Relaxed structures from a DFT study of a free-standing (001) film of 12 cation layers cut from monoclinic (P21/c) HfO2; bare

They can include metastable forms, forms that only their symmetry keeps from distorting, and reference structures, such as a clean host or a free molecule. Many lattices were held, and may come from another functional. Learned potentials proposed many of the starting structures, and made any amorphous part.

A film (24 Hf and 48 O atoms), relaxed in r2SCAN+rVV10:
72
Lattice="5.0868 0 0 0 5.1829 0 0 0 44.7" pbc="T T F"
O 4.038 1.521 6.988
O 1.243 4.18 7.355
Hf 2.818 0.242 7.901
Hf 0.076 2.765 8.153
O 1.593 1.559 8.642
O 3.583 3.872 9.058
O 3.96 1.204 9.548
O 0.796 3.49 10.097
Hf 2.486 2.369 10.456
Hf 4.722 4.957 10.851
O 1.296 0.908 11.203
O 3.141 3.869 11.793
O 3.617 1.351 12.102
O 0.357 4.309 12.764
Hf 2.074 0.226 13.057
Hf 4.279 2.805 13.479
O 0.904 1.727 13.77
O 2.712 3.918 14.442
O 3.209 1.247 14.682
O 5.002 3.435 15.396
Hf 1.649 2.371 15.656
Hf 3.849 4.967 16.084
O 0.496 0.837 16.343
O 2.283 3.848 17.058
O 2.79 1.342 17.269
O 4.568 4.354 18.006
Hf 1.225 0.216 18.248
Hf 3.424 2.805 18.68
O 0.08 1.766 18.922
O 1.857 3.928 19.657
O 2.367 1.249 19.859
O 4.14 3.41 20.603
Hf 0.801 2.374 20.839
Hf 2.999 4.966 21.272
O 4.747 0.817 21.507
O 1.433 3.841 22.251
O 1.944 1.338 22.448
O 3.716 4.362 23.193
Hf 0.377 0.213 23.428
Hf 2.576 2.805 23.861
O 4.324 1.769 24.097
O 1.01 3.93 24.841
O 1.52 1.251 25.042
O 3.296 3.413 25.778
Hf 5.04 2.373 26.02
Hf 2.152 4.963 26.452
O 3.896 0.824 26.694
O 0.588 3.837 27.431
O 1.095 1.331 27.642
O 2.882 4.342 28.357
Hf 4.615 0.212 28.616
Hf 1.729 2.808 29.044
O 3.462 1.744 29.303
O 0.168 3.931 30.017
O 0.666 1.26 30.257
O 2.474 3.452 30.929
Hf 4.185 2.374 31.22
Hf 1.303 4.953 31.643
O 3.021 0.87 31.936
O 4.847 3.827 32.598
O 0.237 1.309 32.906
O 2.081 4.271 33.497
Hf 3.742 0.222 33.849
Hf 0.892 2.81 34.243
O 2.582 1.689 34.602
O 4.504 3.974 35.152
O 4.882 1.307 35.641
O 1.784 3.619 36.058
Hf 3.301 2.413 36.547
Hf 0.559 4.936 36.799
O 2.135 0.998 37.344
O 4.427 3.657 37.712
